Relaxed structures from a DFT study of RuAl2 (Fddd)

They can include metastable forms and reference structures, such as a clean host or a free molecule. Learned potentials proposed many of the starting structures, and made any amorphous part.

A crystal (RuAl2), relaxed in rev-vdW-DF2:
{"group": "Fddd", "origin": 2, "cell": {"a": 4.722, "b": 8.033, "c": 8.806}, "sites": [["Al", "16f", 0.125, 0.296, 0.125], ["Ru", "8b", 0.125, 0.125, 0.625]]}

A crystal (2 Al and 1 Ru atoms), relaxed in rev-vdW-DF2:
3
Lattice="0 -3.1419 0 -3.1419 0 0 1.5709 -1.5709 -4.2206" pbc="T T T"
Al 0 -3.142 -2.875
Al -1.571 -1.571 -1.345
Ru 0 0 0
